Relaxed structures from a DFT study of OH on an outer site of N in free-standing monolayer MoSi2N4

They can include metastable forms and reference structures, such as a clean host or a free molecule. Learned potentials proposed many of the starting structures, and made any amorphous part.

A slab (HMo36N143OSi72, charge +1, net moment 1 μB), relaxed in rev-vdW-DF2:
253
Lattice="17.4158 0 0 -8.7079 15.0825 0 0 0 23" pbc="T T F"
N 1.447 0.835 7.007
N 4.361 0.835 7.009
N 7.26 0.838 7.031
N 10.16 0.839 7.034
N 13.061 0.839 7.033
N 15.962 0.838 7.026
N 0 3.353 7.029
N 2.904 3.359 7.009
N 5.806 3.352 7.032
N 8.709 3.353 7.036
N 11.611 3.353 7.037
N 14.513 3.353 7.035
N -1.452 5.866 7.037
N 1.451 5.869 7.03
N 4.355 5.868 7.031
N 7.258 5.866 7.037
N 10.16 5.866 7.038
N 13.062 5.866 7.038
N -2.903 8.379 7.038
N -0.001 8.379 7.034
N 2.903 8.381 7.031
N 5.807 8.379 7.035
N 8.709 8.379 7.038
N 11.611 8.379 7.038
N -4.354 10.892 7.037
N -1.451 10.892 7.034
N 1.451 10.893 7.031
N 4.354 10.893 7.03
N 7.257 10.892 7.033
N 10.161 10.892 7.036
N -5.804 13.406 7.029
N -2.9 13.405 7.029
N 0.002 13.406 7.03
N 2.902 13.406 7.03
N 5.803 13.405 7.026
N 8.707 13.404 7.026
Si 0.001 1.675 7.514
Si 2.904 1.677 7.48
Si 5.806 1.675 7.521
Si 8.709 1.676 7.527
Si 11.611 1.677 7.527
Si 14.513 1.676 7.523
Si -1.45 4.19 7.526
Si 1.454 4.191 7.519
Si 4.354 4.191 7.522
Si 7.257 4.189 7.528
Si 10.16 4.19 7.53
Si 13.062 4.19 7.53
Si -2.903 6.703 7.531
Si 0 6.704 7.527
Si 2.903 6.705 7.523
Si 5.806 6.704 7.527
Si 8.709 6.703 7.531
Si 11.611 6.703 7.532
Si -4.354 9.217 7.531
Si -1.451 9.217 7.528
Si 1.451 9.218 7.525
Si 4.354 9.217 7.525
Si 7.257 9.217 7.528
Si 10.16 9.217 7.531
Si -5.804 11.732 7.526
Si -2.902 11.731 7.526
Si 0.001 11.731 7.525
Si 2.902 11.731 7.524
Si 5.804 11.73 7.523
Si 8.708 11.73 7.524
Si -7.257 14.245 7.514
Si -4.351 14.246 7.519
Si -1.449 14.244 7.522
Si 1.452 14.244 7.524
Si 4.353 14.244 7.522
Si 7.255 14.243 7.514
N 2.906 1.677 9.221
N -0.002 1.672 9.262
N 5.808 1.671 9.269
N 8.709 1.676 9.275
N 11.611 1.677 9.275
N 14.513 1.677 9.273
N -1.449 4.188 9.276
N 1.457 4.194 9.267
N 4.351 4.194 9.27
N 7.255 4.189 9.277
N 10.16 4.191 9.278
N 13.064 4.19 9.278
N -2.903 6.702 9.279
N 0 6.702 9.275
N 2.903 6.708 9.271
N 5.806 6.703 9.276
N 8.709 6.703 9.278
N 11.611 6.704 9.28
N -4.355 9.218 9.279
N -1.452 9.217 9.275
N 1.451 9.218 9.272
N 4.355 9.219 9.272
N 7.258 9.217 9.276
N 10.161 9.218 9.279
N -5.806 11.734 9.276
N -2.903 11.732 9.275
N 0.001 11.73 9.272
N 2.903 11.731 9.271
N 5.804 11.73 9.27
N 8.709 11.73 9.273
N -7.261 14.245 9.262
N -4.347 14.247 9.267
N -1.447 14.243 9.27
N 1.453 14.244 9.272
N 4.352 14.244 9.27
N 7.251 14.241 9.263
Mo 2.906 0.029 10.496
Mo 8.71 -0.001 10.516
Mo 11.61 -0.001 10.517
Mo 14.511 -0.001 10.512
Mo -1.449 2.51 10.514
Mo 1.478 2.502 10.496
Mo 4.332 2.501 10.504
Mo 7.255 2.51 10.517
Mo 10.16 2.514 10.519
Mo 13.062 2.513 10.52
Mo -2.899 5.025 10.523
Mo 0.006 5.026 10.517
Mo 2.904 5.033 10.512
Mo 5.801 5.027 10.517
Mo 8.706 5.026 10.522
Mo 11.611 5.027 10.523
Mo -4.353 7.542 10.524
Mo -1.451 7.541 10.519
Mo 1.452 7.543 10.516
Mo 4.354 7.543 10.516
Mo 7.257 7.542 10.52
Mo 10.16 7.542 10.524
Mo -5.805 10.06 10.523
Mo -2.902 10.056 10.519
Mo 0.001 10.056 10.517
Mo 2.903 10.056 10.516
Mo 5.805 10.055 10.517
Mo 8.708 10.056 10.52
Mo -7.258 12.573 10.514
Mo -4.352 12.575 10.517
Mo -1.449 12.568 10.515
Mo 1.452 12.569 10.516
Mo 4.353 12.568 10.515
Mo 7.254 12.567 10.512
Mo -2.897 15.081 10.511
Mo 8.701 15.078 10.496
N 0.027 1.657 11.744
N 2.9 1.674 11.667
N -7.259 14.277 11.744
N 5.791 1.667 11.755
N 8.707 1.675 11.759
N 11.611 1.675 11.764
N 14.517 1.672 11.761
N -1.441 4.182 11.765
N 1.468 4.178 11.757
N 4.339 4.181 11.755
N 7.25 4.186 11.763
N 10.159 4.188 11.766
N 13.065 4.187 11.767
N -2.9 6.702 11.767
N 0.002 6.702 11.759
N 2.903 6.706 11.758
N 5.804 6.703 11.76
N 8.707 6.703 11.766
N 11.611 6.704 11.768
N -4.353 9.221 11.767
N -1.451 9.218 11.763
N 1.452 9.218 11.761
N 4.354 9.218 11.761
N 7.256 9.219 11.764
N 10.159 9.221 11.767
N -5.806 11.744 11.766
N -2.903 11.733 11.759
N 0.001 11.731 11.761
N 2.903 11.731 11.761
N 5.805 11.732 11.76
N 8.707 11.736 11.761
N -1.449 14.243 11.757
N 1.452 14.244 11.761
N 4.354 14.244 11.76
N 7.256 14.244 11.751
N -4.356 14.265 11.757
Si -0.037 1.699 13.444
Si -7.255 14.202 13.444
Si 5.79 1.68 13.489
Si 8.703 1.675 13.505
Si 11.607 1.676 13.509
Si 14.507 1.677 13.504
Si -1.45 4.189 13.51
Si 1.466 4.176 13.491
Si 4.35 4.174 13.489
Si 7.254 4.187 13.51
Si 10.157 4.189 13.512
Si 13.061 4.19 13.512
Si -2.902 6.703 13.512
Si 0.004 6.701 13.504
Si 2.903 6.699 13.503
Si 5.802 6.699 13.506
Si 8.707 6.702 13.512
Si 11.61 6.703 13.514
Si -4.354 9.219 13.512
Si -1.451 9.218 13.508
Si 1.451 9.216 13.507
Si 4.352 9.215 13.507
Si 7.255 9.215 13.51
Si 10.159 9.216 13.512
Si -5.805 11.732 13.51
Si -2.903 11.736 13.504
Si -0.001 11.732 13.507
Si 2.901 11.73 13.506
Si 5.802 11.729 13.505
Si 8.706 11.726 13.504
Si -1.455 14.247 13.503
Si 1.448 14.245 13.507
Si 4.35 14.243 13.504
Si 7.25 14.241 13.49
Si -4.358 14.264 13.491
O 1.413 0.816 13.99
N 7.245 0.842 13.992
N 10.156 0.838 14.003
N 13.064 0.837 14.004
N 15.98 0.837 13.994
N 0.017 3.329 14.006
N 5.796 3.346 14.004
N 14.518 3.348 14.007
N 8.704 3.35 14.005
N 11.611 3.35 14.007
N -1.446 5.86 14.006
N 1.452 5.852 13.992
N 4.351 5.853 13.992
N 7.254 5.863 14.005
N 10.159 5.865 14.008
N 13.064 5.864 14.009
N -2.902 8.38 14.007
N 0 8.376 14.002
N 2.902 8.375 14.002
N 5.804 8.376 14.003
N 8.707 8.38 14.007
N 11.611 8.381 14.009
N -4.356 10.901 14.006
N -1.454 10.895 14.002
N 1.45 10.892 14.002
N 4.353 10.892 14.002
N 7.257 10.896 14.004
N 10.159 10.899 14.007
N -5.816 13.433 14.006
N -2.913 13.414 13.992
N -0.005 13.408 14.002
N 2.901 13.407 14.002
N 5.808 13.409 14
N 8.715 13.421 13.993
N 4.361 0.833 14.065
N 2.902 3.36 14.066
Si 2.945 1.7 14.55
H 2.688 1.548 15.993

A slab (HMo36N143OSi72), relaxed in rev-vdW-DF2:
253
Lattice="17.4158 0 0 -8.7079 15.0825 0 0 0 23" pbc="T T F"
N 1.449 0.836 7.048
N 4.359 0.836 7.052
N 7.258 0.838 7.068
N 10.16 0.838 7.07
N 13.061 0.838 7.069
N 15.962 0.838 7.061
N 0 3.354 7.065
N 2.903 3.357 7.052
N 5.806 3.352 7.07
N 8.709 3.352 7.072
N 11.611 3.353 7.073
N 14.513 3.353 7.07
N -1.452 5.866 7.072
N 1.451 5.868 7.066
N 4.355 5.867 7.069
N 7.258 5.866 7.072
N 10.16 5.866 7.074
N 13.062 5.866 7.074
N -2.903 8.379 7.074
N 0 8.379 7.07
N 2.903 8.38 7.068
N 5.806 8.379 7.071
N 8.709 8.379 7.073
N 11.611 8.379 7.074
N -4.354 10.892 7.072
N -1.451 10.892 7.07
N 1.451 10.893 7.068
N 4.353 10.892 7.068
N 7.257 10.892 7.069
N 10.16 10.892 7.07
N -5.804 13.406 7.065
N -2.901 13.406 7.066
N 0.001 13.406 7.068
N 2.902 13.406 7.068
N 5.803 13.405 7.063
N 8.707 13.405 7.061
Si 2.904 1.677 7.539
Si 0.001 1.676 7.561
Si 5.805 1.675 7.571
Si 8.707 1.676 7.571
Si 11.61 1.676 7.571
Si 14.514 1.676 7.566
Si -1.449 4.189 7.569
Si 1.454 4.19 7.567
Si 4.353 4.189 7.572
Si 7.256 4.189 7.573
Si 10.159 4.19 7.574
Si 13.062 4.19 7.573
Si -2.902 6.703 7.574
Si 0.001 6.703 7.57
Si 2.903 6.703 7.568
Si 5.805 6.702 7.571
Si 8.708 6.703 7.574
Si 11.611 6.703 7.575
Si -4.354 9.218 7.574
Si -1.451 9.217 7.572
Si 1.451 9.217 7.569
Si 4.354 9.217 7.569
Si 7.257 9.217 7.571
Si 10.16 9.217 7.573
Si -5.804 11.732 7.569
Si -2.902 11.732 7.57
Si 0 11.731 7.569
Si 2.902 11.731 7.568
Si 5.804 11.73 7.566
Si 8.708 11.731 7.566
Si -7.256 14.246 7.561
Si -4.352 14.246 7.567
Si -1.451 14.245 7.568
Si 1.451 14.245 7.569
Si 4.353 14.244 7.566
Si 7.256 14.244 7.558
N 0.001 1.673 9.303
N 2.905 1.677 9.277
N 5.802 1.673 9.313
N 8.707 1.677 9.315
N 11.611 1.677 9.315
N 14.513 1.677 9.311
N -1.45 4.188 9.314
N 1.458 4.191 9.309
N 4.35 4.189 9.313
N 7.256 4.189 9.316
N 10.16 4.19 9.318
N 13.063 4.19 9.318
N -2.903 6.702 9.318
N 0.001 6.702 9.314
N 2.903 6.705 9.312
N 5.806 6.702 9.315
N 8.709 6.703 9.318
N 11.611 6.704 9.319
N -4.355 9.218 9.318
N -1.452 9.217 9.316
N 1.451 9.217 9.313
N 4.354 9.217 9.313
N 7.258 9.217 9.315
N 10.16 9.218 9.318
N -5.806 11.732 9.314
N -2.904 11.732 9.314
N 0 11.731 9.313
N 2.902 11.731 9.312
N 5.804 11.73 9.311
N 8.709 11.73 9.311
N -7.258 14.247 9.303
N -4.349 14.249 9.309
N -1.449 14.244 9.312
N 1.452 14.245 9.313
N 4.352 14.244 9.311
N 7.252 14.242 9.303
Mo 2.905 0.031 10.545
Mo 1.479 2.5 10.545
Mo 8.704 15.08 10.538
Mo 5.807 0 10.556
Mo 8.708 0 10.559
Mo 11.61 0 10.559
Mo 14.512 -0.001 10.554
Mo -1.448 2.513 10.555
Mo 4.328 2.499 10.557
Mo 7.253 2.513 10.56
Mo 10.158 2.513 10.561
Mo 13.063 2.513 10.561
Mo -2.9 5.026 10.564
Mo 0.004 5.023 10.559
Mo 2.904 5.028 10.557
Mo 5.803 5.024 10.56
Mo 8.707 5.027 10.563
Mo 11.611 5.027 10.564
Mo -4.353 7.542 10.564
Mo -1.45 7.54 10.561
Mo 1.452 7.541 10.559
Mo 4.354 7.541 10.559
Mo 7.256 7.541 10.562
Mo 10.16 7.542 10.564
Mo -5.805 10.059 10.564
Mo -2.903 10.057 10.561
Mo 0 10.055 10.56
Mo 2.903 10.055 10.559
Mo 5.805 10.055 10.559
Mo 8.708 10.056 10.561
Mo -7.256 12.572 10.555
Mo -4.355 12.575 10.559
Mo -1.451 12.57 10.558
Mo 1.451 12.569 10.559
Mo 4.353 12.569 10.557
Mo 7.256 12.568 10.554
N 0.025 1.66 11.788
N 2.894 1.67 11.768
N 5.791 1.669 11.804
N 8.707 1.676 11.805
N 11.611 1.675 11.806
N 14.517 1.673 11.804
N -1.443 4.184 11.809
N 1.465 4.177 11.804
N 4.341 4.18 11.804
N 7.253 4.187 11.808
N 10.159 4.189 11.809
N 13.064 4.188 11.809
N -2.9 6.702 11.809
N 0.001 6.701 11.804
N 2.903 6.704 11.803
N 5.805 6.702 11.805
N 8.707 6.704 11.809
N 11.611 6.704 11.81
N -4.353 9.22 11.809
N -1.451 9.218 11.806
N 1.452 9.217 11.805
N 4.354 9.217 11.805
N 7.256 9.219 11.806
N 10.159 9.22 11.809
N -5.806 11.742 11.809
N -2.904 11.733 11.804
N 0 11.731 11.805
N 2.903 11.731 11.804
N 5.805 11.732 11.803
N 8.707 11.736 11.804
N -1.45 14.244 11.803
N 1.451 14.244 11.805
N 4.355 14.245 11.803
N 7.257 14.245 11.795
N -7.258 14.274 11.788
N -4.358 14.263 11.804
Si -0.044 1.698 13.483
Si 5.797 1.679 13.532
Si 8.705 1.675 13.547
Si 11.608 1.676 13.549
Si 14.506 1.676 13.544
Si -1.449 4.189 13.549
Si 1.467 4.181 13.532
Si 4.353 4.18 13.532
Si 0.004 6.702 13.545
Si 2.904 6.7 13.546
Si 5.803 6.701 13.547
Si -1.451 9.218 13.548
Si 1.451 9.216 13.548
Si 4.353 9.215 13.548
Si 7.255 9.215 13.549
Si -5.804 11.733 13.549
Si -2.902 11.735 13.545
Si -0.001 11.732 13.547
Si 2.901 11.73 13.547
Si 5.803 11.729 13.545
Si 8.705 11.725 13.544
Si -7.259 14.196 13.483
Si -1.454 14.247 13.546
Si 1.449 14.245 13.548
Si 4.35 14.243 13.545
Si 7.249 14.241 13.53
Si -4.353 14.262 13.532
Si 7.254 4.188 13.55
Si 10.158 4.189 13.551
Si 13.062 4.19 13.551
Si -2.901 6.703 13.551
Si 8.707 6.702 13.552
Si 11.611 6.704 13.553
Si -4.354 9.219 13.552
Si 10.16 9.217 13.551
O 1.391 0.803 14.027
N 7.252 0.84 14.044
N 15.974 0.836 14.043
N 1.451 5.858 14.043
N 4.354 5.86 14.043
N 0 8.377 14.05
N -1.453 10.894 14.05
N 1.45 10.893 14.049
N 4.353 10.893 14.049
N -2.909 13.41 14.043
N 2.902 13.407 14.049
N 5.807 13.408 14.047
N 8.712 13.417 14.042
N 4.382 0.823 14.115
N 10.158 0.838 14.051
N 13.062 0.836 14.052
N 0.017 3.329 14.052
N 5.8 3.347 14.053
N 14.517 3.349 14.054
N 2.904 3.383 14.116
N 8.706 3.351 14.052
N 11.611 3.351 14.053
N -1.447 5.86 14.053
N 7.255 5.864 14.052
N 10.159 5.865 14.054
N 13.064 5.865 14.054
N -2.902 8.38 14.053
N 2.902 8.377 14.05
N 5.805 8.378 14.051
N 8.708 8.38 14.053
N 11.611 8.381 14.055
N -4.356 10.9 14.053
N 7.256 10.895 14.051
N 10.159 10.899 14.054
N -5.816 13.432 14.052
N -0.002 13.407 14.05
Si 2.941 1.697 14.504
H 2.683 1.546 15.952
